Relaxed surfaces of Ti33N38 (P4/mmm)

Miller indices refer to the conventional cell with roughly a = 5.9 Å, c = 22.2 Å. A slab's termination, or an adsorbate's site, needn't be the most stable one. Unless it was free, the lattice is the bulk crystal's, which may come from another functional.

A (001) slab (38 N and 33 Ti atoms), relaxed in r2SCAN with the first 45 atoms held:
71
Lattice="5.9169 0 0 0 5.9169 0 0 0 34.9016" pbc="T T F"
Ti 2.958 0 11.638
Ti 0 2.958 11.638
Ti 0 0 11.651
N 1.443 1.443 11.662
N 4.474 1.443 11.662
N 1.443 4.474 11.662
N 4.474 4.474 11.662
N 0 0 13.677
N 2.958 0 13.746
N 0 2.958 13.746
Ti 1.48 1.48 13.772
Ti 4.437 1.48 13.772
N 2.958 2.958 13.82
Ti 1.48 4.437 13.772
Ti 4.437 4.437 13.772
Ti 2.958 0 15.862
N 1.516 1.516 15.862
N 4.401 1.516 15.862
Ti 0 2.958 15.862
Ti 2.958 2.958 15.862
N 1.516 4.401 15.862
N 4.401 4.401 15.862
N 2.958 2.958 17.905
N 0 0 18.048
N 2.958 0 17.979
Ti 1.48 1.48 17.953
Ti 4.437 1.48 17.953
N 0 2.958 17.979
Ti 1.48 4.437 17.953
Ti 4.437 4.437 17.953
Ti 0 0 20.074
Ti 2.958 0 20.086
N 1.443 1.443 20.063
N 4.474 1.443 20.063
Ti 0 2.958 20.086
N 1.443 4.474 20.063
N 4.474 4.474 20.063
Ti 1.482 1.482 22.131
Ti 4.435 1.482 22.131
Ti 1.482 4.435 22.131
Ti 4.435 4.435 22.131
N 0 0 22.2
N 2.958 0 22.188
N 0 2.958 22.188
N 2.958 2.958 22.294
N 1.478 1.478 7.37
N 4.439 1.478 7.37
N 1.478 4.439 7.37
N 4.439 4.439 7.37
Ti 0 0 7.541
Ti 2.958 0 7.548
Ti 0 2.958 7.548
Ti 2.958 2.958 7.464
N 2.958 2.958 9.425
N 0 0 9.521
N 2.958 0 9.538
N 0 2.958 9.538
Ti 1.502 1.502 9.608
Ti 4.415 1.502 9.608
Ti 1.502 4.415 9.608
Ti 4.415 4.415 9.608
Ti 2.958 0 24.178
Ti 0 2.958 24.178
Ti 2.958 2.958 24.239
Ti 0 0 24.274
N 1.49 1.49 24.339
N 4.426 1.49 24.339
N 1.49 4.426 24.339
N 4.426 4.426 24.339
N 0 0 26.493
N 0 0 27.597

A (110) slab (114 N and 99 Ti atoms), relaxed in r2SCAN with the first 71 atoms held:
213
Lattice="8.3678 0 0 0 22.2331 0 0 0 25.2116" pbc="T T F"
N 4.184 0 11.534
N 0 4.201 11.534
N 0 18.033 11.534
N 0 0 11.637
Ti 2.092 0 11.586
Ti 6.276 0 11.586
Ti 0 2.091 11.586
N 2.092 2.116 11.586
Ti 4.184 2.091 11.585
N 6.276 2.116 11.586
Ti 2.092 4.224 11.586
N 4.184 4.201 11.638
Ti 6.276 4.224 11.586
Ti 0 6.269 11.59
N 2.092 6.326 11.586
Ti 4.184 6.269 11.581
N 6.276 6.326 11.586
Ti 2.092 8.316 11.586
Ti 6.276 8.316 11.586
N 0 8.459 11.611
N 4.184 8.459 11.56
N 0 13.774 11.611
N 4.184 13.774 11.56
Ti 2.092 13.917 11.586
Ti 6.276 13.917 11.586
N 2.092 15.907 11.586
N 6.276 15.907 11.586
Ti 0 15.964 11.59
Ti 4.184 15.964 11.581
Ti 2.092 18.009 11.586
N 4.184 18.033 11.638
Ti 6.276 18.009 11.586
Ti 0 20.142 11.586
N 2.092 20.117 11.586
Ti 4.184 20.142 11.585
N 6.276 20.117 11.586
Ti 0 0 13.678
N 2.04 0 13.678
N 6.328 0 13.678
N 0 2.043 13.678
Ti 2.091 2.091 13.678
Ti 6.276 2.091 13.678
N 4.184 2.185 13.678
N 2.144 4.201 13.678
Ti 4.184 4.212 13.678
N 6.224 4.201 13.678
Ti 2.088 6.269 13.678
N 4.184 6.338 13.678
Ti 6.28 6.269 13.678
N 0 6.431 13.678
Ti 0 8.371 13.678
N 2.066 8.459 13.678
Ti 4.184 8.512 13.678
N 6.302 8.459 13.678
N 4.184 10.544 13.678
N 4.184 11.689 13.678
Ti 4.184 13.721 13.678
N 2.066 13.774 13.678
N 6.302 13.774 13.678
Ti 0 13.862 13.678
N 0 15.802 13.678
N 4.184 15.895 13.678
Ti 2.088 15.964 13.678
Ti 6.28 15.964 13.678
N 2.144 18.033 13.678
Ti 4.184 18.021 13.678
N 6.224 18.033 13.678
N 4.184 20.048 13.678
Ti 2.091 20.142 13.678
Ti 6.276 20.142 13.678
N 0 20.19 13.678
N 0 0 7.194
N 4.184 4.147 7.189
N 4.184 18.086 7.189
N 0 4.14 7.337
N 2.099 6.241 7.344
N 6.268 6.241 7.344
N 2.099 15.993 7.344
N 6.268 15.993 7.344
N 0 18.093 7.337
N 4.184 0 7.352
N 2.091 2.079 7.362
N 6.276 2.079 7.362
N 0 8.282 7.375
N 4.184 8.295 7.415
N 4.184 13.938 7.415
N 0 13.951 7.375
N 2.091 20.154 7.362
N 6.276 20.154 7.362
Ti 2.045 0 7.519
Ti 6.322 0 7.519
Ti 0 2.057 7.524
Ti 4.184 2.119 7.519
Ti 2.139 4.155 7.521
Ti 6.228 4.155 7.521
Ti 0 6.245 7.518
Ti 4.184 6.164 7.528
Ti 2.108 8.169 7.541
Ti 6.26 8.169 7.541
Ti 2.108 14.064 7.541
Ti 6.26 14.064 7.541
Ti 0 15.989 7.518
Ti 4.184 16.069 7.528
Ti 2.139 18.078 7.521
Ti 6.228 18.078 7.521
Ti 4.184 20.114 7.519
Ti 0 20.176 7.524
N 2.123 0 9.472
Ti 4.184 0 9.503
N 6.245 0 9.472
N 0 2.15 9.478
Ti 2.088 2.079 9.502
N 4.184 2.052 9.468
Ti 6.28 2.079 9.502
Ti 0 4.215 9.5
N 2.062 4.166 9.474
N 6.306 4.166 9.474
Ti 2.1 6.238 9.507
Ti 6.268 6.238 9.507
N 0 6.304 9.496
N 4.184 6.351 9.497
Ti 4.184 8.331 9.517
N 2.121 8.426 9.474
N 6.247 8.426 9.474
Ti 0 8.502 9.508
N 0 10.542 9.465
N 0 11.691 9.465
Ti 0 13.731 9.508
N 2.121 13.807 9.474
N 6.247 13.807 9.474
Ti 4.184 13.902 9.517
N 0 15.929 9.496
N 4.184 15.882 9.497
Ti 2.1 15.995 9.507
Ti 6.268 15.995 9.507
Ti 0 18.018 9.5
N 2.062 18.067 9.474
N 6.306 18.067 9.474
N 0 20.084 9.478
Ti 2.088 20.154 9.502
N 4.184 20.181 9.468
Ti 6.28 20.154 9.502
N 0 0 15.719
N 4.184 4.187 15.72
Ti 0 6.258 15.749
Ti 2.077 8.293 15.748
Ti 6.291 8.293 15.748
Ti 2.077 13.94 15.748
Ti 6.291 13.94 15.748
Ti 0 15.976 15.749
N 4.184 18.046 15.72
Ti 2.078 0 15.786
Ti 6.29 0 15.786
Ti 0 2.061 15.799
N 2.094 2.104 15.803
Ti 4.184 2.115 15.784
N 6.274 2.104 15.803
Ti 2.098 4.213 15.773
Ti 6.27 4.213 15.773
Ti 4.184 6.233 15.752
N 2.09 6.294 15.779
N 6.278 6.294 15.779
N 4.184 8.443 15.792
N 0 8.473 15.768
N 0 13.76 15.768
N 4.184 13.79 15.792
N 2.09 15.94 15.779
N 6.278 15.94 15.779
Ti 4.184 16 15.752
Ti 2.098 18.02 15.773
Ti 6.27 18.02 15.773
N 2.094 20.129 15.803
Ti 4.184 20.118 15.784
N 6.274 20.129 15.803
Ti 0 20.172 15.799
N 4.184 0 15.871
N 0 4.184 15.896
N 0 18.049 15.896
Ti 4.184 8.304 17.704
Ti 0 8.381 17.73
Ti 0 13.852 17.73
Ti 4.184 13.929 17.704
Ti 4.184 0 17.831
Ti 2.121 2.081 17.783
Ti 6.246 2.081 17.783
Ti 2.112 6.204 17.774
Ti 6.256 6.204 17.774
N 4.184 6.454 17.848
N 2.114 8.373 17.81
N 6.254 8.373 17.81
N 2.114 13.86 17.81
N 6.254 13.86 17.81
N 4.184 15.779 17.848
Ti 2.112 16.029 17.774
Ti 6.256 16.029 17.774
Ti 2.121 20.152 17.783
Ti 6.246 20.152 17.783
N 2.183 0 17.857
N 6.185 0 17.857
N 4.184 2.004 17.875
N 0 2.223 17.872
Ti 0 4.139 17.852
N 1.993 4.229 17.902
N 6.374 4.229 17.902
N 0 6.366 17.895
N 0 15.867 17.895
N 1.993 18.004 17.902
N 6.374 18.004 17.902
Ti 0 18.094 17.852
N 0 20.01 17.872
N 4.184 20.229 17.875
N 0 10.549 18.059
N 0 11.684 18.059

A (111) slab (114 N and 99 Ti atoms), relaxed in r2SCAN with the first 86 atoms held:
213
Lattice="8.3678 0 0 4.1839 22.6233 0 0 0 28.1432" pbc="T T F"
N 8.368 2.203 11.706
Ti 2.092 2.217 11.761
N 4.184 2.184 11.808
Ti 6.276 2.217 11.761
N 4.184 13.982 11.847
Ti 6.272 14.142 11.877
N 8.368 14.073 11.864
Ti 10.464 14.142 11.877
Ti 4.184 4.227 12.135
Ti 8.368 4.225 12.144
N 2.092 4.283 12.15
N 6.276 4.283 12.15
N 6.328 16.174 12.259
Ti 8.368 16.163 12.257
N 10.408 16.174 12.259
Ti 2.092 6.239 12.518
Ti 6.276 6.239 12.518
N 4.184 6.384 12.519
N 8.368 6.374 12.57
Ti 6.275 18.247 12.649
N 8.368 18.154 12.632
Ti 10.46 18.247 12.649
N 4.184 18.295 12.658
Ti 4.184 20.302 13.036
N 6.224 20.302 13.036
N 10.511 20.302 13.036
N 4.184 22.309 13.414
Ti 6.275 22.357 13.423
N 8.368 22.45 13.44
Ti 10.46 22.357 13.423
N 4.184 11.607 13.502
N 8.368 11.597 13.553
Ti 6.276 11.742 13.554
Ti 10.46 11.742 13.554
N 2.144 1.807 13.813
Ti 4.184 1.818 13.815
N 6.224 1.807 13.813
N 6.276 13.698 13.922
N 10.46 13.698 13.922
Ti 4.184 13.755 13.928
Ti 8.368 13.754 13.937
Ti 2.088 3.839 14.195
Ti 6.28 3.839 14.195
N 4.184 3.907 14.208
N 8.368 3.999 14.225
Ti 6.276 15.764 14.311
N 8.368 15.797 14.264
Ti 10.46 15.764 14.311
N 4.184 15.777 14.366
Ti 8.368 5.905 14.584
N 2.066 5.992 14.6
Ti 4.184 6.044 14.61
N 6.302 5.992 14.6
N 6.276 17.836 14.701
N 10.46 17.836 14.701
Ti 4.184 17.861 14.705
Ti 8.368 17.86 14.706
N 4.184 8.041 14.986
N 4.184 19.925 15.041
Ti 6.276 19.915 15.092
N 8.368 19.906 15.143
Ti 10.46 19.915 15.092
N 4.184 9.166 15.198
Ti 4.184 21.97 15.478
N 6.276 21.995 15.483
Ti 8.368 21.97 15.479
N 10.46 21.995 15.483
Ti 4.184 11.163 15.573
N 6.302 11.215 15.583
N 10.434 11.215 15.583
Ti 8.368 11.302 15.6
N 4.184 1.429 15.818
Ti 2.092 1.443 15.873
Ti 6.276 1.443 15.873
N 8.368 1.41 15.92
N 8.368 13.208 15.958
N 4.184 13.3 15.976
Ti 6.28 13.368 15.988
Ti 10.455 13.368 15.988
Ti 8.368 3.453 16.247
N 2.092 3.509 16.262
Ti 4.184 3.452 16.255
N 6.276 3.509 16.262
Ti 4.184 15.389 16.369
N 6.224 15.4 16.371
N 10.512 15.4 16.371
N 6.26 12.844 7.412
N 10.475 12.844 7.412
Ti 8.368 12.877 7.543
Ti 4.184 12.967 7.551
N 8.368 14.731 7.733
N 4.184 14.858 7.732
Ti 6.334 15.003 7.874
Ti 10.402 15.003 7.874
N 6.177 16.941 8.098
N 10.558 16.941 8.098
Ti 4.184 17.039 8.176
N 4.184 18.911 8.506
N 8.368 19.12 8.542
Ti 6.314 19.045 8.621
Ti 10.422 19.045 8.621
N 6.367 21.077 8.932
N 10.369 21.077 8.932
Ti 8.368 21.092 8.962
N 4.184 0.435 9.289
N 8.368 0.65 9.339
Ti 2.11 0.506 9.398
Ti 6.258 0.506 9.398
N 4.184 12.404 9.409
N 8.368 12.39 9.394
Ti 6.266 12.549 9.47
Ti 10.469 12.549 9.47
Ti 8.368 2.532 9.735
N 1.991 2.614 9.681
N 6.377 2.614 9.681
N 6.277 14.517 9.814
N 10.459 14.517 9.814
Ti 4.184 14.569 9.887
Ti 8.368 14.556 9.853
N 8.368 4.704 10.063
N 4.184 4.797 10.126
N 4.184 16.619 10.087
Ti 2.103 4.546 10.163
Ti 6.265 4.546 10.163
Ti 6.287 16.556 10.206
Ti 10.448 16.556 10.206
N 8.368 16.572 10.257
N 2.12 6.676 10.517
N 6.248 6.676 10.517
Ti 4.184 6.592 10.601
Ti 8.368 6.678 10.614
N 6.279 18.639 10.561
Ti 8.368 18.622 10.579
N 10.456 18.639 10.561
Ti 4.184 18.679 10.575
N 8.368 8.777 10.772
N 8.368 20.72 10.885
N 8.368 9.893 11.022
N 4.184 20.687 11.034
Ti 6.261 20.702 10.971
Ti 10.475 20.702 10.971
N 2.094 0.149 11.344
N 6.273 0.149 11.344
Ti 8.368 0.104 11.352
Ti 4.184 0.16 11.357
Ti 8.368 11.921 11.471
N 6.25 11.962 11.487
N 10.486 11.962 11.487
Ti 4.184 12.061 11.507
Ti 2.098 5.458 16.634
Ti 6.27 5.458 16.634
N 8.368 5.622 16.645
N 4.184 5.599 16.682
N 4.184 17.404 16.765
Ti 6.273 17.477 16.752
N 8.368 17.493 16.785
Ti 10.462 17.477 16.752
Ti 8.368 19.52 17.136
N 6.306 19.513 17.167
N 10.429 19.513 17.167
Ti 2.08 11.112 17.549
Ti 6.287 11.112 17.549
Ti 6.27 21.563 17.52
Ti 10.466 21.563 17.52
N 8.368 10.961 17.647
N 8.368 21.528 17.551
N 4.184 21.63 17.559
N 4.184 10.969 17.692
N 2.065 0.982 17.94
N 6.303 0.982 17.94
Ti 8.368 1.064 17.93
Ti 4.184 13.005 17.934
Ti 8.368 13.073 17.937
N 6.283 12.973 18.107
N 10.453 12.973 18.107
Ti 2.099 3.035 18.29
Ti 6.268 3.035 18.29
N 4.184 3.138 18.322
N 8.368 3.078 18.308
Ti 6.326 15.055 18.302
Ti 10.41 15.055 18.302
N 4.184 15.043 18.494
N 8.368 15.005 18.624
Ti 4.184 5.089 18.672
Ti 8.368 5.116 18.688
N 2.117 5.184 18.732
N 6.251 5.184 18.732
Ti 4.184 17.128 18.703
Ti 8.368 17.059 18.686
N 6.276 17.07 18.85
N 10.46 17.07 18.85
Ti 6.231 19.148 19.085
Ti 10.504 19.148 19.085
N 8.368 19.113 19.248
N 8.368 7.23 19.275
N 4.184 19.085 19.406
Ti 4.184 21.175 19.458
Ti 8.368 21.228 19.478
N 6.274 21.163 19.621
N 10.462 21.163 19.621
N 8.368 8.269 19.658
Ti 2.148 0.604 19.852
Ti 6.22 0.604 19.852
N 8.368 0.554 20.037
N 4.184 0.537 20.179
Ti 4.184 2.582 20.217
Ti 8.368 2.643 20.252
N 2.1 2.621 20.413
N 6.268 2.621 20.413
Ti 2.107 4.553 20.582
Ti 6.261 4.553 20.582
N 4.184 4.649 20.732
N 8.368 4.64 20.769

A (112) slab (114 N and 99 Ti atoms), relaxed in r2SCAN with the first 126 atoms held:
213
Lattice="8.3678 0 0 0 23.7556 0 0 0 30.4915" pbc="T T F"
N 2.144 23.266 11.828
Ti 4.184 23.276 11.832
N 6.224 23.266 11.828
N 4.184 11.841 11.999
N 0 11.929 12.032
Ti 2.096 11.994 12.056
Ti 6.272 11.994 12.056
N 0 18.616 12.258
Ti 2.092 18.597 12.306
Ti 6.276 18.597 12.306
N 4.184 18.579 12.355
Ti 2.088 1.446 12.557
Ti 6.28 1.446 12.557
N 4.184 1.51 12.581
N 0 1.598 12.614
Ti 0 13.919 12.781
N 2.04 13.929 12.785
N 6.328 13.929 12.785
Ti 0 20.554 13.042
Ti 4.184 20.554 13.043
N 2.092 20.578 13.052
N 6.276 20.578 13.052
N 4.184 9.216 13.218
Ti 0 3.413 13.297
N 2.066 3.496 13.328
Ti 4.184 3.546 13.347
N 6.302 3.496 13.328
N 0 9.198 13.266
Ti 2.092 9.34 13.293
Ti 6.276 9.34 13.293
N 0 15.815 13.494
Ti 2.092 15.904 13.528
N 4.184 15.949 13.545
Ti 6.275 15.904 13.528
N 4.184 22.547 13.737
N 0 22.511 13.834
Ti 2.092 22.551 13.794
Ti 6.276 22.551 13.794
N 2.092 11.203 13.994
N 6.276 11.203 13.994
Ti 0 11.255 14.018
Ti 4.184 11.258 14.01
N 4.184 5.447 14.063
N 2.144 17.861 14.264
Ti 4.184 17.861 14.264
N 6.224 17.861 14.264
Ti 0 0.71 14.51
Ti 4.184 0.707 14.518
N 2.092 0.762 14.535
N 6.276 0.762 14.535
N 4.184 6.519 14.466
N 0 13.211 14.694
Ti 2.092 13.17 14.734
Ti 6.276 13.17 14.734
N 4.184 13.174 14.791
Ti 2.092 19.817 15.001
N 4.184 19.772 14.984
Ti 6.275 19.817 15.001
N 0 19.906 15.034
Ti 2.092 2.625 15.236
Ti 6.276 2.625 15.236
Ti 4.184 8.42 15.182
N 2.066 8.47 15.2
N 6.302 8.47 15.2
Ti 0 8.552 15.231
N 4.184 2.75 15.31
N 0 2.768 15.262
N 2.092 15.143 15.477
N 6.276 15.143 15.477
Ti 0 15.167 15.486
Ti 4.184 15.167 15.485
Ti 0 21.802 15.748
N 2.04 21.792 15.744
N 6.328 21.792 15.744
N 0 10.368 15.915
N 4.184 10.455 15.947
Ti 2.088 10.52 15.972
Ti 6.28 10.52 15.972
Ti 2.092 17.124 16.222
N 4.184 17.142 16.174
Ti 6.276 17.124 16.222
N 0 17.105 16.27
N 0 0.037 16.497
N 4.184 0.124 16.53
Ti 2.096 23.727 16.472
Ti 6.272 23.727 16.472
Ti 4.184 12.445 16.696
N 2.144 12.456 16.7
N 6.224 12.456 16.7
Ti 0 19.08 16.959
N 2.092 19.104 16.967
Ti 4.184 19.081 16.958
N 6.276 19.104 16.967
N 0 7.742 17.134
Ti 4.184 1.939 17.213
N 2.118 2.022 17.244
N 6.25 2.022 17.244
N 4.184 7.724 17.182
Ti 2.092 7.867 17.208
Ti 6.276 7.867 17.208
Ti 0 2.072 17.263
N 4.184 14.342 17.41
Ti 2.091 14.43 17.444
Ti 6.276 14.43 17.444
N 0 14.475 17.46
N 0 21.073 17.653
Ti 2.092 21.077 17.71
Ti 6.276 21.077 17.71
N 4.184 21.037 17.75
N 2.092 9.729 17.91
N 6.276 9.729 17.91
Ti 0 9.785 17.926
Ti 4.184 9.782 17.934
N 0 3.973 17.978
Ti 0 16.387 18.18
N 2.04 16.387 18.18
N 6.328 16.387 18.18
N 0 5.045 18.382
Ti 0 22.989 18.434
Ti 4.184 22.992 18.426
N 2.092 23.044 18.45
N 6.276 23.044 18.45
Ti 2.092 11.697 18.65
N 4.184 11.737 18.61
Ti 6.276 11.697 18.65
N 0 11.7 18.707
N 2.105 11.46 7.441
N 6.262 11.46 7.441
Ti 0 11.468 7.584
Ti 4.184 11.562 7.601
N 0 13.264 8.079
N 4.184 13.395 8.097
Ti 2.039 13.523 8.26
Ti 6.329 13.523 8.26
N 2.194 15.386 8.811
N 6.174 15.386 8.811
Ti 4.184 15.488 8.91
N 0 10.659 9.336
N 4.184 10.697 9.335
Ti 2.101 10.832 9.423
Ti 6.267 10.832 9.423
N 4.184 17.266 9.56
N 0 17.467 9.633
Ti 2.044 17.397 9.703
Ti 6.324 17.397 9.703
N 2.091 12.718 10.087
N 6.277 12.718 10.087
Ti 0 12.766 10.13
Ti 4.184 12.756 10.176
Ti 0 19.346 10.403
N 1.996 19.31 10.359
N 6.372 19.31 10.359
N 4.184 14.741 10.72
Ti 2.086 14.657 10.829
Ti 6.282 14.657 10.829
N 0 14.672 10.876
N 0 21.199 11.075
N 4.184 21.451 11.14
Ti 2.087 21.296 11.2
Ti 6.281 21.296 11.2
N 2.092 9.886 11.297
N 6.276 9.886 11.297
Ti 4.184 10.002 11.331
Ti 0 10.057 11.353
N 2.089 16.644 11.537
N 6.279 16.644 11.537
Ti 0 16.616 11.559
Ti 4.184 16.688 11.557
N 0 18.297 18.927
Ti 2.092 18.331 18.899
Ti 6.276 18.331 18.899
N 4.184 18.389 18.947
Ti 2.087 1.145 19.156
Ti 6.28 1.145 19.156
N 0 1.296 19.221
N 4.184 1.305 19.188
Ti 0 13.665 19.241
Ti 4.184 13.785 19.295
N 2.096 13.643 19.456
N 6.272 13.643 19.456
N 2.12 20.268 19.668
N 6.248 20.268 19.668
Ti 4.184 20.351 19.671
Ti 2.13 15.679 20.013
Ti 6.238 15.679 20.013
N 0 15.614 20.169
N 4.184 15.565 20.303
Ti 2.082 22.229 20.365
Ti 6.286 22.229 20.365
N 0 22.325 20.416
N 4.184 22.267 20.393
Ti 4.184 17.605 20.731
Ti 0 17.66 20.772
N 2.094 17.569 20.897
N 6.274 17.569 20.897
Ti 0 0.431 21.095
Ti 4.184 0.454 21.114
N 2.068 0.513 21.172
N 6.3 0.513 21.172
Ti 2.037 19.563 21.485
Ti 6.331 19.563 21.485
N 4.184 19.484 21.654
N 0 19.441 21.799
N 4.184 2.479 21.965
Ti 0 21.453 22.188
Ti 4.184 21.509 22.232
N 4.184 3.5 22.392
N 2.084 21.455 22.385
N 6.283 21.455 22.385
Ti 2.078 23.332 22.884
Ti 6.29 23.332 22.884
N 0 23.4 23.049
N 4.184 23.388 23.085
